Relaxed structures: amorphous Hf57Zr32La11 oxide

A learned potential made each cell by melting and quenching, and DFT then relaxed it at 0 K.

A cell of the glass, with its volume free (Hf20La4O68Zr11), relaxed in r2SCAN+rVV10:
103
Lattice="10.9437 0 0 0 10.9437 0 0 0 10.9437" pbc="T T T"
Zr 2.637 1.078 0.347
O 1.949 7.486 0.354
O 0.92 10.709 0.421
Hf 4.82 9.453 0.523
O 9.782 7.602 0.779
Hf 0.398 8.759 0.773
O 4.155 2.294 0.93
La 6.404 4.079 0.894
Hf 3.459 6.25 0.878
O 10.328 3.986 0.969
O 5.967 0.166 1.113
Zr 10.354 0.988 1.055
O 1.134 2.259 1.067
Zr 9.365 5.779 1.15
O 8.315 0.96 1.388
O 6.632 8.735 1.452
O 9.875 9.91 1.886
O 3.531 10.719 1.85
O 5.001 5.604 2.111
O 4.066 8.142 2.091
Hf 7.821 10.062 2.463
Zr 4.979 1.431 2.615
O 2.455 5.79 2.714
O 7.864 5.935 2.651
O 1.272 8.739 2.744
O 6.344 2.812 2.824
O 10.702 5.847 2.897
Hf 5.972 7.477 2.94
La 0.801 3.505 2.993
O 10.665 1.172 3.083
O 3.503 2.968 3.582
O 9.549 3.686 3.584
Zr 3.155 9.565 3.571
O 6.619 0.291 3.663
Hf 10.875 10.051 3.746
Hf 3.987 4.944 3.859
O 7.499 8.456 3.855
Zr 1.112 6.754 4.171
O 5.017 8.996 4.21
O 8.923 10.402 4.242
O 4.171 0.536 4.416
La 8.331 2.039 4.371
Hf 9.071 5.473 4.357
O 10.302 7.905 4.416
O 1.677 10.861 4.405
O 5.337 6.34 4.489
O 2.507 8.141 5.012
O 2.488 5.425 5.225
O 7.726 4.234 5.301
O 1.539 2.703 5.423
O 5.021 3.955 5.391
Hf 5.768 10.455 5.399
O 10.872 5.391 5.502
Zr 8.789 8.665 5.542
Hf 3.779 2.315 5.604
O 8.066 6.675 5.883
O 10.805 9.91 5.878
Zr 6.254 5.459 6.044
Hf 0.898 0.832 6.121
O 9.975 1.687 6.108
O 5.639 1.397 6.428
O 7.328 9.82 6.524
Hf 1.34 4.349 6.655
O 2.819 0.981 6.877
Hf 3.223 7.991 6.936
O 4.635 9.615 6.921
O 4.988 6.897 7.01
O 3.271 3.554 7.171
O 1.184 7.348 7.411
O 9.292 8.472 7.631
O 2.345 9.614 7.842
O 8.336 3.422 7.925
Zr 0.291 9.253 7.877
O 0.21 0.368 8.038
O 6.077 4.719 8.031
Hf 9.663 1.871 8.13
Zr 6.509 2.561 8.084
O 0.035 3.441 8.066
Hf 3.929 0.014 8.256
O 7.777 0.886 8.363
O 1.917 4.926 8.518
La 8.763 5.713 8.5
Hf 7.641 9.4 8.543
O 4.603 1.95 8.842
O 3.335 7.159 8.84
O 7.079 7.5 8.848
Zr 5.305 6.539 9.033
Hf 3.447 3.663 9.183
Hf 1.416 6.696 9.439
O 5.955 10.164 9.567
O 2.097 2.313 9.69
O 0.309 8.45 9.688
O 10.641 5.593 9.86
O 6.799 2.529 10.129
O 8.638 10.15 10.1
O 10.056 1.995 10.159
O 3.481 10.478 10.176
Hf 0.501 3.66 10.25
O 4.642 4.98 10.309
Hf 7.282 0.646 10.558
O 7.938 5.372 10.661
O 4.859 7.53 10.781
O 2.168 4.862 10.91

A cell of the glass, with its volume free (Hf20La4O68Zr11), relaxed in r2SCAN+rVV10:
103
Lattice="11.0536 0 0 0 11.0536 0 0 0 11.0536" pbc="T T T"
La 0.446 2.525 0.064
O 4.277 10.318 0.12
O 10.414 6.108 0.2
O 6.064 4.727 0.266
O 9.244 3.258 0.471
O 7.164 7.314 0.485
O 7.197 10.433 0.517
O 10.256 0.334 0.826
O 4.327 6.427 0.899
O 9.375 8.506 0.918
O 4.419 1.749 1.128
Zr 2.963 0.439 1.445
O 1.909 3.681 1.62
Hf 11.051 7.533 1.571
O 6.971 2.522 1.713
Hf 2.857 5.444 1.841
Hf 7.603 8.912 1.816
Zr 6.085 6.074 1.919
O 1.176 1.299 2.203
O 5.69 8.324 2.326
Hf 8.682 3.404 2.411
O 7.958 5.3 2.364
O 0.512 9.378 2.381
O 4.609 4.449 2.588
O 1.711 6.964 2.601
O 3.081 9.984 2.809
Zr 10.532 0.193 2.942
Hf 5.365 2.245 2.943
O 8.625 10.276 2.982
O 5.502 0.291 3.149
O 10.812 3.933 3.301
O 10.23 6.6 3.263
O 9.411 1.778 3.381
Hf 1.583 2.958 3.481
O 7.934 7.874 3.537
O 3.336 1.868 3.731
Zr 4.922 9.474 3.699
O 2.53 4.925 3.94
Hf 1.721 8.937 3.997
O 6.064 6.003 4.058
O 8.349 3.855 4.447
Hf 0.519 5.75 4.485
Zr 8.257 5.991 4.475
O 0.643 1.461 4.645
Hf 4.535 4.815 4.702
O 3.595 8.306 4.686
O 10.566 9.985 4.728
O 5.608 3.164 4.755
Hf 8.496 9.358 4.809
O 6.465 9.676 5.107
Zr 10.074 2.997 5.188
O 1.15 7.456 5.299
O 2.052 10.405 5.447
O 0.969 3.862 5.541
Hf 2.999 1.232 5.692
O 9.968 5.313 5.69
O 9.012 7.662 5.793
O 9.611 1.131 6.156
O 3.422 3.206 6.193
Zr 0.255 0.054 6.371
O 4.604 0.466 6.444
O 4.534 5.974 6.392
O 7.413 5.569 6.502
La 2.887 7.745 6.9
O 8.311 9.912 6.927
Hf 6.243 10.447 7.009
O 7.05 1.214 7.181
O 1.597 1.463 7.192
O 9.951 3.298 7.277
La 5.479 2.971 7.5
O 5.322 8.626 7.525
O 0.209 9.386 7.493
Zr 1.864 3.785 7.595
Hf 6.034 6.641 7.649
Hf 9.477 8.387 7.617
Zr 8.97 5.036 7.726
O 1.791 5.865 7.89
Hf 8.817 1.679 7.968
O 7.807 3.384 8.384
O 10.231 6.623 8.514
O 7.761 7.419 8.492
O 5.883 4.986 8.705
O 2.932 9.338 8.709
O 3.461 3.819 8.811
O 10.22 0.62 9.023
O 5.829 10.617 9.093
O 0.567 3.989 9.268
O 4.554 7.028 9.277
Hf 4.605 9.061 9.583
O 9.436 9.063 9.58
Hf 0.852 5.993 9.747
O 8.431 5.218 9.784
La 0.972 9.939 9.766
O 5.666 2.507 9.883
O 7.883 1.358 9.998
Hf 4.43 5.173 10.123
Hf 7.467 3.549 10.439
Hf 8.786 7.107 10.373
Zr 8.967 10.807 10.582
O 1.921 0.683 10.804
Zr 5.803 0.779 10.834
O 2.422 5.355 10.832
O 1.083 7.866 10.764

A cell of the glass, with its volume free (Hf20La4O68Zr11), relaxed in r2SCAN+rVV10:
103
Lattice="10.9616 0 0 0 10.9616 0 0 0 10.9616" pbc="T T T"
O 5.874 9.584 0.033
Hf 1.366 0.856 0.051
O 2.779 2.622 0.153
O 5.107 1.399 0.278
Hf 9.174 3.185 0.403
O 0.099 2.323 0.591
O 7.839 4.921 0.971
Hf 1.326 3.884 1.207
O 1.891 5.994 1.342
O 4.152 7.889 1.315
O 5.27 4.016 1.427
O 10.409 4.534 1.431
O 10.855 7.683 1.379
Hf 6.233 8.002 1.53
O 8.235 7.938 1.607
O 7.459 0.033 1.798
Zr 3.984 2.053 1.834
Hf 9.348 6.238 1.839
Zr 3.978 5.724 1.905
La 9.683 9.833 1.942
O 2.081 0.863 1.966
O 8.412 2.686 2.356
O 5.948 6.193 2.422
O 4.327 10.939 2.451
O 2.969 3.871 2.551
Hf 6.943 4.126 2.738
Zr 1.352 7.399 2.825
O 5.765 2.173 3.119
O 1.284 9.363 3.125
Hf 6.099 0.002 3.247
O 0.671 3.115 3.277
O 6.259 8.994 3.3
O 8.651 5.125 3.451
O 10.81 6.408 3.574
O 3.09 6.517 3.643
Hf 2.622 10.749 3.783
Zr 9.802 2.643 3.853
O 9.225 9.005 4.009
O 9.948 0.692 4.059
O 3.402 1.735 4.279
Hf 2.083 3.31 4.71
O 6.428 4.087 4.668
O 3.998 9.945 5.001
Hf 5.272 2.518 5.115
O 6.308 0.643 5.169
O 3.938 4.074 5.338
Zr 9.892 5.765 5.304
La 7.288 8.382 5.37
Zr 10.285 10.004 5.382
O 1.353 10.754 5.41
O 9.813 3.696 5.547
O 1.434 5.034 5.628
Hf 3.201 6.094 5.662
O 8.042 6.291 5.684
O 5.027 7.319 5.896
O 10.637 7.94 5.975
O 1.292 2.258 6.193
O 2.379 7.781 6.162
O 8.469 10.244 6.293
La 6.19 5.309 6.729
Zr 4.035 9.014 6.752
O 6.46 2.644 6.884
Hf 7.029 0.439 7.054
Zr 1.79 0.554 7.316
O 6.023 9.646 7.289
O 10.122 5.621 7.43
O 3.797 0.873 7.522
O 3.977 5.61 7.502
O 10.861 10.171 7.512
Hf 0.873 8.165 7.58
O 2.359 9.577 7.843
O 8.715 1.378 7.9
La 0.272 3.588 7.892
O 7.565 7.481 7.95
O 2.665 3.102 8.497
Hf 7.533 2.86 8.734
O 1.75 6.588 8.653
O 7.305 4.939 8.799
Hf 8.966 6.344 8.827
O 6.199 1.109 8.927
O 0.609 1.255 8.944
O 4.484 8.406 8.946
O 10.414 7.878 9.035
Hf 9.81 10.941 9.133
Zr 3.133 4.953 9.163
Hf 6.494 8.606 9.17
Hf 4.141 1.848 9.325
O 5.082 3.703 9.304
O 9.378 3.612 9.368
O 7.941 10.063 9.448
O 3.077 0.116 10.14
O 1.241 4.725 10.226
Zr 0.691 6.797 10.5
O 6.565 7.002 10.506
O 8.852 1.195 10.607
Zr 3.655 9.119 10.629
O 7.144 2.909 10.702
Hf 6.14 4.908 10.653
O 9.653 6.16 10.664
O 1.891 8.42 10.71
O 4.179 5.658 10.773
O 10.87 10.454 10.821
Hf 6.923 0.537 10.859

A cell of the glass, with its volume free (Hf20La4O68Zr11), relaxed in r2SCAN+rVV10:
103
Lattice="11.071 0 0 0 11.071 0 0 0 11.071" pbc="T T T"
Zr 10.749 2.432 0.066
O 8.935 9.279 0.247
O 6.821 1.311 0.337
Hf 10.86 10.378 0.434
O 6.026 9.661 0.744
O 8.972 6.688 0.788
O 1.615 6.498 1.111
O 1.862 10.301 1.116
La 5.261 2.446 1.248
Hf 9.079 4.655 1.321
O 4.159 4.752 1.272
O 9.193 2.665 1.368
Zr 2.07 4.654 1.412
O 0.153 1.038 1.744
O 7.07 4.556 1.726
Hf 5.626 6.076 1.828
O 4.414 7.732 1.839
Zr 2.249 8.274 1.812
O 11.026 8.857 1.827
O 0.278 3.773 1.899
Zr 9.086 8.305 2.075
O 7.009 7.545 2.539
O 3.519 1.531 2.669
Hf 5.59 9.278 2.74
Zr 1.849 0.46 2.806
O 3.39 9.704 3.152
O 5.785 0.19 3.301
Zr 10.246 2.484 3.298
O 9.292 4.592 3.299
O 7.842 9.658 3.321
O 2.37 4.809 3.501
O 8.015 2.306 3.623
O 5.546 5.597 3.748
O 5.37 3.197 3.846
O 9.584 7.445 3.786
O 1.889 7.598 3.82
O 9.73 0.532 4.035
O 1.191 1.981 3.95
Zr 7.294 4.169 4.043
O 0.956 10.362 4.239
Zr 7.648 0.501 4.36
Hf 4.508 1.403 4.478
Hf 3.958 4.687 4.607
La 0.051 5.886 4.726
Hf 7.778 7.902 4.691
O 5.727 8.464 4.686
O 7.785 5.94 4.996
Zr 2.363 9.136 4.987
O 10.825 3.629 5.064
O 3.426 2.907 5.459
O 3.403 11.067 5.52
Hf 10.443 10.555 5.616
O 6.095 1.228 5.658
Hf 1.414 2.823 5.797
O 8.973 9.044 5.839
O 7.858 3.633 5.993
O 4.227 6.219 5.968
O 8.381 0.276 6.271
O 0.363 1.129 6.317
O 0.649 8.868 6.255
O 1.819 4.994 6.388
Hf 5.293 7.919 6.593
O 3.362 8.622 6.788
O 7.251 7.531 6.852
Zr 7.991 5.433 6.964
O 9.968 5.597 7.017
O 5.915 9.826 7.076
Hf 4.091 10.811 7.445
Hf 2.916 6.283 7.548
La 6.857 2.131 7.591
O 6.1 4.565 7.553
Hf 7.979 9.681 7.589
O 10.238 10.44 7.823
O 4.448 1.61 7.983
O 1.713 2.637 7.952
Hf 0.172 8.613 8.229
Hf 0.36 0.991 8.341
O 2.169 10.846 8.254
O 1.249 6.922 8.43
O 4.748 7.128 8.562
O 9.362 8.088 8.613
La 0.225 4.641 8.702
O 7.616 0.233 8.771
O 3.459 4.85 8.785
O 10.301 2.475 9.003
O 7.725 5.691 9.109
Hf 5.55 5.259 9.281
O 4.452 10.081 9.336
Hf 3.347 2.763 9.354
O 6.994 8.893 9.474
O 5.209 3.446 10.022
O 0.68 9.376 9.981
Zr 8.182 7.368 10.1
O 0.917 0.822 10.32
Hf 2.638 10.565 10.267
Hf 5.062 8.492 10.441
O 3.549 1.277 10.697
O 1.783 3.527 10.67
O 10.142 4.445 10.679
Hf 7.618 10.833 10.691
O 9.479 0.608 10.84
O 6.095 6.677 10.861
O 3.136 8.621 10.907
